Relaxed structures: Pm-3m YPd3(111) on P63/mmc ScAl3C3(0001)

2 cells of YPd3(111) on 6 of ScAl3C3(0001), with [10-1] along [01-10]; the film is strained by +0.3% and +0.3% in the plane and −0.1% along its normal. The learned potential PET-MAD placed the film on the substrate, for up to three pairs of terminations. DFT then relaxed up to 6 Å on each side of the interface, with the rest of the substrate held and the rest of the film rigid, and the same atoms of each slab alone.

The interface (54 Al, 54 C, 30 Pd, 18 Sc and 10 Y atoms), relaxed in r2SCAN+rVV10:
166
Lattice="-5.0137 -2.8947 0 5.0137 -8.684 0 0 0 50.4" pbc="T T F"
Sc 0.122 -11.506 7.17
Sc -1.55 -8.611 7.17
Sc -3.221 -5.717 7.17
C 3.436 -7.667 8.214
C 1.765 -4.772 8.214
C 0.093 -1.877 8.214
C 1.58 -10.664 8.419
C -0.091 -7.769 8.419
C -1.762 -4.874 8.419
Al 1.574 -6.812 8.819
Al -0.097 -3.917 8.819
Al -1.768 -1.022 8.819
Al 0.094 -9.594 9.065
Al -1.577 -6.699 9.065
Al -3.249 -3.804 9.065
Al 3.334 -7.726 10.933
C 1.672 -6.756 10.933
Al 1.662 -4.832 10.933
C 0 -3.861 10.933
Al -0.009 -1.937 10.933
C -1.671 -0.967 10.933
C -0.008 -9.655 11.027
Al 0.002 -7.719 10.979
C -1.68 -6.76 11.027
Al -1.669 -4.825 10.979
C -3.351 -3.866 11.027
Al -3.341 -1.93 10.979
Al 0 -9.649 12.996
Al -1.671 -6.754 12.996
Al 1.671 -6.754 12.996
Al -3.343 -3.86 12.996
Al 0 -3.86 12.996
Al -1.671 -0.965 12.996
C 0 -7.719 13.705
C 3.342 -7.719 13.705
C -1.671 -4.824 13.705
C 1.671 -4.824 13.705
C -3.343 -1.93 13.705
C 0 -1.93 13.705
Sc 1.671 -8.684 15.161
Sc 0 -5.789 15.161
Sc 3.342 -5.789 15.161
Sc -1.671 -2.895 15.161
Sc 1.671 -2.895 15.161
Sc 0 0 15.161
C 0 -9.649 16.616
C -1.671 -6.754 16.616
C 1.671 -6.754 16.616
C -3.343 -3.86 16.616
C 0 -3.86 16.616
C -1.671 -0.965 16.616
Al 0 -7.719 17.325
Al 3.342 -7.719 17.325
Al -1.671 -4.824 17.325
Al 1.671 -4.824 17.325
Al -3.343 -1.93 17.325
Al 0 -1.93 17.325
Al 0 -9.649 19.333
C 0 -7.719 19.333
C 3.342 -7.719 19.333
Al -1.671 -6.754 19.333
Al 1.671 -6.754 19.333
C -1.671 -4.824 19.333
C 1.671 -4.824 19.333
Al -3.343 -3.86 19.333
Al 0 -3.86 19.333
C -3.343 -1.93 19.333
C 0 -1.93 19.333
Al -1.671 -0.965 19.333
Al 0 -7.719 21.341
Al 3.342 -7.719 21.341
Al -1.671 -4.824 21.341
Al 1.671 -4.824 21.341
Al -3.343 -1.93 21.341
Al 0 -1.93 21.341
C 0 -9.649 22.05
C -1.671 -6.754 22.05
C 1.671 -6.754 22.05
C -3.343 -3.86 22.05
C 0 -3.86 22.05
C -1.671 -0.965 22.05
Sc 1.671 -8.684 23.506
Sc 0 -5.789 23.506
Sc 3.342 -5.789 23.506
Sc -1.671 -2.895 23.506
Sc 1.671 -2.895 23.506
Sc 0 0 23.506
C 0 -7.719 24.962
C 3.342 -7.719 24.962
C -1.671 -4.824 24.962
C 1.671 -4.824 24.962
C -3.343 -1.93 24.962
C 0 -1.93 24.962
Al 0 -9.649 25.671
Al -1.671 -6.754 25.671
Al 1.671 -6.754 25.671
Al -3.343 -3.86 25.671
Al 0 -3.86 25.671
Al -1.671 -0.965 25.671
Al -0.001 -1.915 27.514
Al 3.355 -7.733 27.579
C 1.701 -6.771 27.65
C 0.008 -3.822 27.64
Al 1.651 -10.623 27.695
C -0.007 -9.642 27.732
Al 0.01 -7.698 27.69
C -1.641 -6.739 27.697
C -3.349 -3.866 27.724
C -1.681 -0.979 27.679
Al -1.644 -4.822 27.808
Al 1.695 -4.813 27.867
Al 1.839 -6.775 29.635
Al 0.08 -3.669 29.612
Al -1.663 -0.975 29.683
Al -0.117 -9.63 29.794
Al -1.66 -6.756 29.842
Al -3.411 -3.954 29.771
C 1.653 -4.826 30.029
C -1.553 -4.759 30.331
C 1.639 -10.63 30.521
C 3.333 -7.814 30.464
C 0.102 -7.622 30.466
C -0.074 -1.903 30.52
Sc 0.35 -5.532 31.458
Sc 1.63 -8.626 31.682
Sc -1.666 -3.009 31.678
Y -0.066 -0.067 32.15
Pd -0.436 -9.278 33.839
Pd -3.023 -4.794 33.795
Pd -2.829 -1.814 33.839
Pd 1.876 -4.995 33.852
Pd -0.359 -3.427 33.888
Pd 2.09 -7.746 33.976
Y -0.691 -6.485 34.065
Pd 0.353 -10.684 36.1
Pd 0.324 -1.92 36.118
Pd 2.924 -9.204 36.179
Pd 0.354 -7.792 36.225
Pd -2.252 -6.313 36.215
Pd 0.316 -4.904 36.206
Y -2.172 -3.4 36.179
Y 2.874 -6.326 36.251
Y 1.171 -9.211 38.528
Pd -1.336 -7.764 38.528
Pd 3.677 -7.764 38.528
Pd 1.171 -6.317 38.528
Pd -1.336 -4.87 38.528
Pd -3.843 -3.422 38.528
Y 1.171 -3.422 38.528
Pd -1.336 -1.975 38.528
Pd -0.514 -9.208 40.878
Pd 2.011 -7.749 40.879
Y -0.505 -6.315 40.862
Pd -3.002 -4.854 40.879
Pd 2.011 -4.881 40.879
Pd -0.514 -3.419 40.878
Pd -3.002 -1.986 40.879
Y -0.505 -0.526 40.862
Pd 0.335 -10.657 43.156
Pd 2.836 -9.208 43.156
Pd 0.335 -7.762 43.155
Pd -2.178 -6.314 43.156
Pd 0.335 -4.867 43.156
Pd 0.335 -1.972 43.155
Y 2.844 -6.312 43.261
Y -2.169 -3.418 43.261

The strained slab of Pm-3m YPd3(111) alone (30 Pd and 10 Y atoms), relaxed in r2SCAN+rVV10:
40
Lattice="-5.0137 -2.8947 0 5.0137 -8.684 0 0 0 23.04" pbc="T T F"
Y -0.414 -6.283 6.816
Y -0.414 -0.493 6.816
Pd -0.401 -9.178 6.889
Pd 2.085 -7.743 6.889
Pd -2.929 -4.849 6.889
Pd 2.084 -4.822 6.889
Pd -0.401 -3.389 6.889
Pd -2.93 -1.928 6.889
Pd 0.415 -10.634 9.173
Pd 2.938 -9.178 9.172
Pd 0.412 -7.715 9.173
Pd -2.075 -6.283 9.172
Y 2.927 -6.283 9.181
Pd 0.414 -4.845 9.173
Y -2.087 -3.388 9.181
Pd 0.412 -1.926 9.173
Y 1.255 -9.176 11.519
Pd -1.252 -7.729 11.519
Pd 3.762 -7.729 11.519
Pd 1.255 -6.281 11.519
Pd -1.252 -4.834 11.519
Pd -3.759 -3.387 11.519
Y 1.255 -3.387 11.519
Pd -1.252 -1.94 11.519
Pd -0.43 -9.173 13.869
Pd 2.096 -7.713 13.87
Y -0.42 -6.28 13.853
Pd -2.918 -4.819 13.87
Pd 2.096 -4.845 13.87
Pd -0.43 -3.384 13.869
Pd -2.918 -1.951 13.87
Y -0.42 -0.491 13.853
Pd 0.419 -10.621 16.148
Pd 2.92 -9.173 16.147
Pd 0.419 -7.726 16.147
Pd -2.094 -6.278 16.147
Pd 0.419 -4.832 16.148
Pd 0.419 -1.937 16.147
Y 2.929 -6.277 16.252
Y -2.085 -3.382 16.252
